Relaxed structures: Fm-3m Ag(111) on P3121 GaAsO4(0001)

12 cells of Ag(111) on 4 of GaAsO4(0001), with [1-21] along [11-20]; the film is strained by −1.5% and −1.5% in the plane and +1.3% along its normal. The learned potential PET-MAD placed the film on the substrate, for up to three pairs of terminations. DFT then relaxed up to 6 Å on each side of the interface, with the rest of the substrate held and the rest of the film rigid, and the same atoms of each slab alone.

The interface (Ag60As20Ga20O80), relaxed in r2SCAN+rVV10:
180
Lattice="9.8516 0 0 -4.9258 8.5318 0 0 0 43.2" pbc="T T F"
O 6.333 0.177 6.861
O -1.092 4.409 6.883
O 3.401 0.29 6.962
O 5.836 4.568 6.954
Ga 4.884 1.26 7.327
Ga -2.513 5.527 7.371
O 3.99 2.813 7.536
O -3.388 7.112 7.51
As 4.757 4.162 8.212
As -2.621 8.44 8.196
O 7.692 2.402 8.389
As -1.06 3.639 8.44
O 0.313 6.69 8.391
As 1.414 7.931 8.428
O 1.197 1.102 8.6
O 3.653 5.365 8.591
O 5.53 0.827 9.119
O -1.85 5.084 9.146
O 0.428 3.595 9.243
O 2.881 7.892 9.257
O 5.507 3.789 9.659
O -1.879 8.075 9.655
Ga 1.314 2.188 10.107
Ga 6.362 2.224 10.115
Ga -1.047 6.506 10.115
Ga 3.776 6.475 10.088
O 3.01 2.49 10.744
O 5.469 6.767 10.752
O 7.967 2.643 10.871
O 0.563 6.897 10.87
O 2.954 5.91 11.633
O 0.49 1.626 11.651
O 5.454 1.761 11.719
O -1.933 6.029 11.716
As -1.092 1.891 12.134
As 3.834 1.891 12.134
As -3.555 6.157 12.134
As 1.371 6.157 12.134
O 3.218 0.372 12.547
O 8.143 0.372 12.547
O 0.755 4.638 12.547
O 5.681 4.638 12.547
O -1.329 2.879 13.491
O 3.597 2.879 13.491
O -3.792 7.145 13.491
O 1.134 7.145 13.491
Ga 2.199 0 14.038
Ga 7.125 0 14.038
Ga -0.264 4.266 14.038
Ga 4.662 4.266 14.038
O 1.134 1.387 14.585
O 6.06 1.387 14.585
O -1.329 5.652 14.585
O 3.597 5.652 14.585
O 0.755 3.894 15.528
O 5.681 3.894 15.528
O -1.708 8.16 15.528
O 3.218 8.16 15.528
As 1.371 2.375 15.942
As 6.297 2.375 15.942
As -1.092 6.641 15.942
As 3.834 6.641 15.942
O 2.995 2.601 16.355
O 7.921 2.601 16.355
O 0.532 6.867 16.355
O 5.458 6.867 16.355
O 0.634 1.676 17.299
O 5.559 1.676 17.299
O -1.829 5.941 17.299
O 3.097 5.941 17.299
Ga -1.099 1.904 17.845
Ga 3.826 1.904 17.845
Ga -3.562 6.17 17.845
Ga 1.363 6.17 17.845
O 3.158 0.289 18.392
O 8.084 0.289 18.392
O 0.695 4.555 18.392
O 5.621 4.555 18.392
O -1.287 2.972 19.336
O 3.639 2.972 19.336
O -3.75 7.238 19.336
O 1.176 7.238 19.336
As 2.184 0 19.749
As 7.11 0 19.749
As -0.279 4.266 19.749
As 4.647 4.266 19.749
O 6.085 1.28 20.114
O 3.622 5.545 20.114
O 1.215 1.297 20.227
O -1.248 5.562 20.227
O 0.697 3.974 21.094
O 5.616 3.971 21.096
O -1.767 8.24 21.094
O 3.153 8.236 21.096
Ga 6.275 2.343 21.591
Ga 3.812 6.608 21.591
Ga 1.449 2.419 21.67
Ga -1.014 6.685 21.67
O 8.042 2.475 22.05
O 5.579 6.741 22.05
O 3.091 2.858 22.328
O 0.629 7.124 22.328
O 5.453 1.652 23.064
O 2.99 5.917 23.064
O 0.502 1.728 23.173
O -1.961 5.994 23.173
As 8.622 1.908 23.53
As 6.159 6.173 23.531
As 3.899 2.034 23.588
As 1.436 6.3 23.588
O 3.043 0.587 23.842
O 0.58 4.853 23.843
O 8.195 0.486 24.223
O 5.731 4.752 24.223
O -1.456 3.174 24.638
O -3.919 7.44 24.638
Ga 1.378 0.764 24.704
Ga -1.085 5.03 24.704
O 3.967 2.848 25.045
O 1.504 7.114 25.045
Ag 7.612 0.369 26.593
Ag 5.149 4.635 26.593
Ag 0.244 1.749 26.852
Ag 5.134 1.777 26.85
Ag 2.601 3.227 26.859
Ag 7.584 3.172 26.909
Ag -2.219 6.015 26.852
Ag 2.671 6.043 26.85
Ag 5.121 7.438 26.91
Ag 0.138 7.492 26.859
Ag 2.666 0.367 27.002
Ag 0.203 4.633 27.002
Ag 5.979 0.361 29.137
Ag 3.516 4.627 29.137
Ag 8.419 1.748 29.164
Ag 1.04 3.181 29.238
Ag 5.942 3.211 29.179
Ag 5.956 6.013 29.164
Ag -1.423 7.447 29.238
Ag 3.479 7.477 29.179
Ag 1.021 0.326 29.287
Ag 3.508 1.785 29.262
Ag -1.442 4.592 29.287
Ag 1.046 6.051 29.262
Ag 4.308 0.328 31.59
Ag 9.234 0.328 31.59
Ag 1.845 1.75 31.59
Ag 6.771 1.75 31.59
Ag -0.618 3.172 31.59
Ag 4.308 3.172 31.59
Ag 1.845 4.594 31.59
Ag 6.771 4.594 31.59
Ag -0.618 6.016 31.59
Ag 4.308 6.016 31.59
Ag -3.081 7.438 31.59
Ag 1.845 7.438 31.59
Ag 2.663 0.332 33.969
Ag 7.589 0.332 33.969
Ag 0.2 1.754 33.969
Ag 5.126 1.754 33.969
Ag 2.663 3.176 33.969
Ag 7.589 3.176 33.969
Ag 0.2 4.597 33.969
Ag 5.126 4.597 33.969
Ag -2.263 6.019 33.969
Ag 2.663 6.019 33.969
Ag 0.2 7.441 33.969
Ag 5.126 7.441 33.969
Ag 1.024 0.33 36.361
Ag 5.949 0.33 36.361
Ag 3.486 1.752 36.361
Ag 8.412 1.752 36.361
Ag 1.024 3.174 36.361
Ag 5.949 3.174 36.361
Ag -1.439 4.596 36.361
Ag 3.486 4.596 36.361
Ag 1.024 6.018 36.361
Ag 5.949 6.018 36.361
Ag -1.439 7.44 36.361
Ag 3.486 7.44 36.361

The strained slab of Fm-3m Ag(111) alone (Ag60), relaxed in r2SCAN+rVV10:
60
Lattice="9.8516 0 0 -4.9258 8.5318 0 0 0 23.04" pbc="T T F"
Ag 2.67 0.366 6.749
Ag 0.206 1.788 6.748
Ag 5.133 1.788 6.747
Ag 2.672 3.21 6.746
Ag 7.597 3.211 6.748
Ag 0.207 4.632 6.749
Ag -2.257 6.054 6.748
Ag 2.67 6.053 6.747
Ag 0.209 7.475 6.747
Ag 5.133 7.477 6.749
Ag 7.596 0.366 6.75
Ag 5.133 4.632 6.75
Ag 1.033 0.366 9.148
Ag 5.958 0.367 9.146
Ag 3.496 1.788 9.147
Ag 8.421 1.789 9.146
Ag 1.033 3.21 9.146
Ag 5.958 3.21 9.147
Ag -1.43 4.633 9.148
Ag 3.495 4.632 9.146
Ag 1.033 6.053 9.147
Ag 5.958 6.054 9.146
Ag -1.43 7.475 9.146
Ag 3.495 7.477 9.147
Ag 4.315 0.366 11.522
Ag 9.241 0.366 11.522
Ag 1.852 1.788 11.522
Ag 6.778 1.788 11.522
Ag -0.611 3.21 11.522
Ag 4.315 3.21 11.522
Ag 1.852 4.632 11.522
Ag 6.778 4.632 11.522
Ag -0.611 6.054 11.522
Ag 4.315 6.054 11.522
Ag -3.074 7.476 11.522
Ag 1.852 7.476 11.522
Ag 2.67 0.369 13.901
Ag 7.596 0.369 13.901
Ag 0.207 1.791 13.901
Ag 5.133 1.791 13.901
Ag 2.67 3.213 13.901
Ag 7.596 3.213 13.901
Ag 0.207 4.635 13.901
Ag 5.133 4.635 13.901
Ag -2.256 6.057 13.901
Ag 2.67 6.057 13.901
Ag 0.207 7.479 13.901
Ag 5.133 7.479 13.901
Ag 1.03 0.367 16.294
Ag 5.956 0.367 16.294
Ag 3.493 1.789 16.294
Ag 8.419 1.789 16.294
Ag 1.03 3.211 16.294
Ag 5.956 3.211 16.294
Ag -1.433 4.633 16.294
Ag 3.493 4.633 16.294
Ag 1.03 6.055 16.294
Ag 5.956 6.055 16.294
Ag -1.433 7.477 16.294
Ag 3.493 7.477 16.294
